Relaxed structures from a DFT study of CH3N(CH2)CCHN(CH2)CH2 adsorbed on Ni-terminated δ-Ni2Si(100) (axes b < a < c)

They can include metastable forms and reference structures, such as a clean host or a free molecule. Learned potentials proposed many of the starting structures, and made any amorphous part.

A slab (C6H10N2Ni48Si24), relaxed in rev-vdW-DF2 with the first 32 atoms held:
90
Lattice="10.2355 0 0 -0.551 10.2207 0 0 0 25" pbc="T T F"
Ni 0.311 1.679 6
Ni 7.85 4.234 6
Ni 5.154 6.789 6
Ni 2.457 9.344 6
Ni 4.737 0.949 6.646
Ni 2.041 3.504 6.646
Ni 9.58 6.059 6.646
Ni 6.883 8.614 6.646
Si 9.008 0.055 6.872
Si 6.311 2.61 6.872
Si 3.615 5.165 6.872
Si 0.918 7.72 6.872
Si 2.542 1.332 7.232
Si -0.155 3.887 7.232
Si 7.384 6.443 7.232
Si 4.687 8.998 7.232
Ni 8.507 2.226 7.459
Ni 5.81 4.782 7.459
Ni 3.114 7.337 7.459
Ni 0.417 9.892 7.459
Ni 6.777 0.401 8.104
Ni 4.081 2.956 8.104
Ni 1.384 5.511 8.104
Ni 8.923 8.067 8.104
Ni 0.762 2.154 8.508
Ni 8.3 4.709 8.508
Ni 5.604 7.264 8.508
Ni 2.907 9.819 8.508
Ni 9.268 0.329 9.154
Ni 6.571 2.884 9.154
Ni 3.874 5.439 9.154
Ni 1.178 7.994 9.154
Si 9.838 6.312 9.278
Si 7.122 8.88 9.268
Si 4.988 1.229 9.382
Si 2.309 3.771 9.383
Si 0.668 10.159 9.715
Si 8.758 2.479 9.754
Si 6.043 5.016 9.806
Si 3.346 7.593 9.794
Ni 0.086 4.124 9.932
Ni 7.622 6.688 9.9
Ni 4.926 9.263 9.947
Ni 2.781 1.584 9.977
Ni 4.491 3.397 10.536
Ni 1.823 5.914 10.535
Ni 9.387 8.518 10.524
Ni 7.179 0.973 10.605
Ni 5.192 6.825 11.04
Ni 0.354 1.647 11.054
Ni 7.884 4.183 11.083
Ni 2.382 9.409 11.089
Ni 9.529 6.049 11.489
Ni 6.882 8.569 11.478
Ni 4.749 0.889 11.633
Ni 1.996 3.506 11.634
Si 8.985 0.032 11.802
Si 0.87 7.692 11.952
Si -0.169 3.919 12.248
Ni 5.758 4.736 12.23
Si 7.341 6.39 12.23
Ni 3.1 7.318 12.207
Si 2.508 1.302 12.31
Si 6.279 2.519 12.262
Si 4.702 8.956 12.286
Si 3.512 5.098 12.351
Ni 8.576 2.202 12.528
Ni 0.337 9.857 12.589
Ni 4.054 2.904 12.893
Ni 8.854 8.04 12.876
Ni 6.902 0.243 12.958
Ni 1.272 5.645 12.971
C 9.209 1.905 14.438
C -0.368 8.591 14.402
H -0.018 2.304 14.605
C -0.391 10.018 14.622
C 7.378 10.097 14.65
N 9.189 0.5 14.711
H 9.775 6.011 14.725
C 0.57 6.385 14.716
H 2.484 8.653 14.88
H 8.453 2.434 15.038
N 0.561 7.789 14.997
H 7.398 9.064 15.002
H 0.978 0.349 15.097
H 7.164 0.505 15.149
H 1.213 5.862 15.439
C 1.751 8.339 15.648
H 2.208 7.571 16.282
H 1.483 9.201 16.27

A slab (C6H10N2Ni48Si24), relaxed in rev-vdW-DF2 with the first 32 atoms held:
90
Lattice="10.2355 0 0 -0.551 10.2207 0 0 0 25" pbc="T T F"
Ni 0.311 1.679 6
Ni 7.85 4.234 6
Ni 5.154 6.789 6
Ni 2.457 9.344 6
Ni 4.737 0.949 6.646
Ni 2.041 3.504 6.646
Ni 9.58 6.059 6.646
Ni 6.883 8.614 6.646
Si 9.008 0.055 6.872
Si 6.311 2.61 6.872
Si 3.615 5.165 6.872
Si 0.918 7.72 6.872
Si 2.542 1.332 7.232
Si -0.155 3.887 7.232
Si 7.384 6.443 7.232
Si 4.687 8.998 7.232
Ni 8.507 2.226 7.459
Ni 5.81 4.782 7.459
Ni 3.114 7.337 7.459
Ni 0.417 9.892 7.459
Ni 6.777 0.401 8.104
Ni 4.081 2.956 8.104
Ni 1.384 5.511 8.104
Ni 8.923 8.067 8.104
Ni 0.762 2.154 8.508
Ni 8.3 4.709 8.508
Ni 5.604 7.264 8.508
Ni 2.907 9.819 8.508
Ni 9.268 0.329 9.154
Ni 6.571 2.884 9.154
Ni 3.874 5.439 9.154
Ni 1.178 7.994 9.154
Si 9.833 6.309 9.306
Si 7.131 8.895 9.335
Si 4.996 1.227 9.375
Si 2.302 3.765 9.358
Si 0.655 10.159 9.745
Si 8.735 2.461 9.795
Si 6.046 5.028 9.796
Si 3.356 7.588 9.762
Ni 0.087 4.121 9.945
Ni 7.637 6.71 9.918
Ni 4.921 9.245 9.925
Ni 2.775 1.582 9.951
Ni 7.165 0.831 10.521
Ni 4.497 3.397 10.53
Ni 1.889 5.921 10.567
Ni 9.306 8.627 10.597
Ni 7.912 4.286 11.04
Ni 2.485 9.379 11.011
Ni 0.351 1.659 11.084
Ni 5.123 6.819 11.071
Ni 9.592 6.002 11.534
Ni 4.688 0.913 11.61
Ni 1.989 3.54 11.622
Ni 6.882 8.567 11.577
Si 0.904 7.732 11.683
Ni 8.42 2.154 12.162
Ni 5.791 4.729 12.228
Si 3.563 5.113 12.21
Si 7.341 6.395 12.21
Si 4.691 8.97 12.241
Si 8.408 10.181 12.242
Si 2.49 1.367 12.28
Si 6.201 2.51 12.317
Si -0.149 3.811 12.324
Ni 3.062 7.346 12.398
Ni 0.45 9.833 12.49
Ni 6.75 0.33 12.899
Ni 4.024 2.943 12.906
Ni 8.919 7.899 12.942
Ni 1.299 5.719 13.029
C 9.572 3.572 14.215
C -0.159 5.908 14.268
H 2.943 7.91 14.332
H 8.686 2.937 14.386
C 2.047 7.246 14.354
C 0.886 9.403 14.44
H 0.201 3.098 14.715
N 9.324 4.907 14.744
C -0.332 7.282 14.677
N 0.892 8.005 14.662
H 1.847 9.846 14.728
H 0.033 9.876 14.947
H 7.377 5.645 15.115
H 2.218 6.437 15.079
H 9.219 7.592 15.479
C 8.197 5.129 15.647
H 7.83 4.166 16.016
H 8.511 5.744 16.504

A slab (C6H10N2Ni48Si24), relaxed in rev-vdW-DF2 with the first 32 atoms held:
90
Lattice="10.2355 0 0 -0.551 10.2207 0 0 0 25" pbc="T T F"
Ni 0.311 1.679 6
Ni 7.85 4.234 6
Ni 5.154 6.789 6
Ni 2.457 9.344 6
Ni 4.737 0.949 6.646
Ni 2.041 3.504 6.646
Ni 9.58 6.059 6.646
Ni 6.883 8.614 6.646
Si 9.008 0.055 6.872
Si 6.311 2.61 6.872
Si 3.615 5.165 6.872
Si 0.918 7.72 6.872
Si 2.542 1.332 7.232
Si -0.155 3.887 7.232
Si 7.384 6.443 7.232
Si 4.687 8.998 7.232
Ni 8.507 2.226 7.459
Ni 5.81 4.782 7.459
Ni 3.114 7.337 7.459
Ni 0.417 9.892 7.459
Ni 6.777 0.401 8.104
Ni 4.081 2.956 8.104
Ni 1.384 5.511 8.104
Ni 8.923 8.067 8.104
Ni 0.762 2.154 8.508
Ni 8.3 4.709 8.508
Ni 5.604 7.264 8.508
Ni 2.907 9.819 8.508
Ni 9.268 0.329 9.154
Ni 6.571 2.884 9.154
Ni 3.874 5.439 9.154
Ni 1.178 7.994 9.154
Si 7.121 8.878 9.288
Si 4.986 1.222 9.354
Si 2.301 3.78 9.374
Si 9.848 6.321 9.354
Si 8.752 2.481 9.741
Si 6.05 5.027 9.808
Si 3.34 7.577 9.787
Si 0.669 10.141 9.756
Ni 2.777 1.583 9.938
Ni 0.073 4.13 9.945
Ni 7.637 6.701 9.923
Ni 4.915 9.253 9.95
Ni 4.497 3.397 10.528
Ni 1.783 5.917 10.516
Ni 7.171 0.947 10.56
Ni 9.45 8.483 10.597
Ni 0.334 1.704 11.018
Ni 7.89 4.153 11.095
Ni 5.196 6.85 11.051
Ni 2.463 9.386 11.063
Ni 6.842 8.612 11.501
Ni 4.76 0.9 11.604
Ni 2.01 3.456 11.609
Ni 9.51 6.05 11.601
Si 9.015 0.046 11.736
Ni 3.034 7.254 12.143
Si 6.285 2.547 12.222
Ni 5.769 4.755 12.228
Si 7.333 6.418 12.232
Si 0.814 7.654 12.237
Si 2.575 1.292 12.263
Si -0.183 3.874 12.27
Si 3.53 5.059 12.316
Si 4.615 8.972 12.36
Ni 8.548 2.129 12.535
Ni 0.398 9.909 12.474
Ni 6.867 0.304 12.902
Ni 4.079 2.899 12.897
Ni 1.322 5.48 12.892
Ni 8.767 8.111 12.955
C 4.49 8.553 14.294
C 6.762 9.33 14.314
C 0.641 0.07 14.459
C 8.882 1.449 14.485
H 3.96 7.615 14.52
N 9.482 0.195 14.663
H 9.587 2.247 14.749
C 8.159 9.217 14.658
H 3.927 9.392 14.743
H 1.166 0.969 14.8
N 5.847 8.489 14.828
H 0.481 9.376 14.925
H 7.926 1.523 15.011
H 6.75 6.608 15.195
H 8.511 8.518 15.433
C 6.192 7.396 15.735
H 5.276 6.961 16.148
H 6.813 7.768 16.563

A slab (C6H10N2Ni48Si24), relaxed in rev-vdW-DF2 with the first 32 atoms held:
90
Lattice="10.2355 0 0 -0.551 10.2207 0 0 0 25" pbc="T T F"
Ni 0.311 1.679 6
Ni 7.85 4.234 6
Ni 5.154 6.789 6
Ni 2.457 9.344 6
Ni 4.737 0.949 6.646
Ni 2.041 3.504 6.646
Ni 9.58 6.059 6.646
Ni 6.883 8.614 6.646
Si 9.008 0.055 6.872
Si 6.311 2.61 6.872
Si 3.615 5.165 6.872
Si 0.918 7.72 6.872
Si 2.542 1.332 7.232
Si -0.155 3.887 7.232
Si 7.384 6.443 7.232
Si 4.687 8.998 7.232
Ni 8.507 2.226 7.459
Ni 5.81 4.782 7.459
Ni 3.114 7.337 7.459
Ni 0.417 9.892 7.459
Ni 6.777 0.401 8.104
Ni 4.081 2.956 8.104
Ni 1.384 5.511 8.104
Ni 8.923 8.067 8.104
Ni 0.762 2.154 8.508
Ni 8.3 4.709 8.508
Ni 5.604 7.264 8.508
Ni 2.907 9.819 8.508
Ni 9.268 0.329 9.154
Ni 6.571 2.884 9.154
Ni 3.874 5.439 9.154
Ni 1.178 7.994 9.154
Si 4.989 1.202 9.268
Si 2.28 3.775 9.278
Si 9.831 6.341 9.382
Si 7.15 8.88 9.383
Si 6.064 5.047 9.715
Si 8.746 2.491 9.754
Si 3.357 7.583 9.794
Si 0.638 10.137 9.806
Ni 2.774 1.583 9.9
Ni 0.068 4.14 9.932
Ni 4.939 9.25 9.947
Ni 7.622 6.694 9.977
Ni 4.506 3.443 10.524
Ni 1.762 5.972 10.535
Ni 9.341 8.5 10.536
Ni 7.326 0.834 10.605
Ni 2.491 9.385 11.04
Ni 0.258 1.71 11.083
Ni 7.816 4.275 11.054
Ni 5.222 6.718 11.089
Ni 4.692 0.946 11.478
Ni 2.033 3.453 11.489
Ni 9.584 6.014 11.634
Ni 6.822 8.623 11.633
Si 6.29 2.586 11.802
Si 3.588 5.116 11.951
Si 2.492 1.286 12.23
Si -0.123 3.875 12.248
Ni 3.096 7.322 12.207
Ni 0.374 9.838 12.23
Si 8.919 0.018 12.263
Si 7.355 6.408 12.309
Si 4.645 9.01 12.286
Si 0.856 7.614 12.351
Ni 8.478 2.294 12.529
Ni 5.779 4.7 12.588
Ni 4.057 2.885 12.876
Ni 8.872 8.037 12.893
Ni 6.612 0.518 12.958
Ni 1.522 5.407 12.97
C 8.148 2.912 14.438
C 4.552 3.928 14.401
C 6.19 1.524 14.65
H 8.491 3.941 14.604
C 5.979 3.982 14.621
N 6.745 2.815 14.711
H 1.981 3.698 14.725
C 2.3 4.747 14.715
H 4.469 6.777 14.874
H 5.158 1.488 15.002
H 8.716 2.186 15.038
N 3.701 4.814 14.996
H 6.86 0.794 15.149
H 6.486 4.829 15.096
H 1.743 5.36 15.438
C 4.187 6.032 15.644
H 5.058 5.811 16.273
H 3.394 6.455 16.27

A slab (C6H10N2Ni48Si24), relaxed in rev-vdW-DF2 with the first 32 atoms held:
90
Lattice="10.2355 0 0 -0.551 10.2207 0 0 0 25" pbc="T T F"
Ni 0.311 1.679 6
Ni 7.85 4.234 6
Ni 5.154 6.789 6
Ni 2.457 9.344 6
Ni 4.737 0.949 6.646
Ni 2.041 3.504 6.646
Ni 9.58 6.059 6.646
Ni 6.883 8.614 6.646
Si 9.008 0.055 6.872
Si 6.311 2.61 6.872
Si 3.615 5.165 6.872
Si 0.918 7.72 6.872
Si 2.542 1.332 7.232
Si -0.155 3.887 7.232
Si 7.384 6.443 7.232
Si 4.687 8.998 7.232
Ni 8.507 2.226 7.459
Ni 5.81 4.782 7.459
Ni 3.114 7.337 7.459
Ni 0.417 9.892 7.459
Ni 6.777 0.401 8.104
Ni 4.081 2.956 8.104
Ni 1.384 5.511 8.104
Ni 8.923 8.067 8.104
Ni 0.762 2.154 8.508
Ni 8.3 4.709 8.508
Ni 5.604 7.264 8.508
Ni 2.907 9.819 8.508
Ni 9.268 0.329 9.154
Ni 6.571 2.884 9.154
Ni 3.874 5.439 9.154
Ni 1.178 7.994 9.154
Si 2.306 3.777 9.344
Si 9.834 6.324 9.282
Si 7.131 8.888 9.299
Si 4.995 1.223 9.357
Si 3.361 7.6 9.711
Si 8.734 2.47 9.796
Si 6.023 5.027 9.808
Si 0.652 10.138 9.783
Ni 2.769 1.583 9.932
Ni 0.098 4.145 9.915
Ni 7.607 6.681 9.901
Ni 4.928 9.249 9.94
Ni 4.508 3.373 10.532
Ni 9.29 8.519 10.529
Ni 7.178 0.843 10.557
Ni 1.923 5.992 10.619
Ni 0.347 1.727 11.047
Ni 2.514 9.314 11.048
Ni 7.862 4.249 11.069
Ni 5.043 6.83 11.102
Ni 9.528 6.016 11.48
Ni 6.881 8.569 11.513
Ni 4.692 0.9 11.585
Ni 2.01 3.522 11.575
Si 0.842 7.65 11.911
Ni 8.463 2.168 12.237
Si -0.194 3.852 12.239
Ni 5.756 4.754 12.232
Si 7.339 6.423 12.234
Ni 0.392 9.862 12.184
Si 2.51 1.332 12.261
Si 6.224 2.533 12.285
Si 3.52 5.14 12.297
Si 4.678 8.905 12.253
Si 8.381 10.171 12.253
Ni 2.99 7.36 12.662
Ni 6.729 0.334 12.913
Ni 4.023 2.935 12.887
Ni 8.925 7.989 12.936
Ni 1.248 5.501 12.967
C 5.074 8.994 14.223
H 5.594 8.037 14.394
C 2.801 8.216 14.38
H 5.727 9.797 14.666
C 0.828 6.049 14.822
N 0.532 7.434 14.948
C 9.396 7.846 14.882
C 1.506 8.372 14.95
N 3.783 9.006 14.882
H -0.039 5.461 15.141
H 9.279 8.856 15.294
H 1.166 9.36 15.273
H 1.74 5.796 15.376
H 8.751 7.116 15.386
H 3.712 0.684 15.596
C 3.578 9.954 15.977
H 4.539 10.163 16.463
H 2.888 9.527 16.715
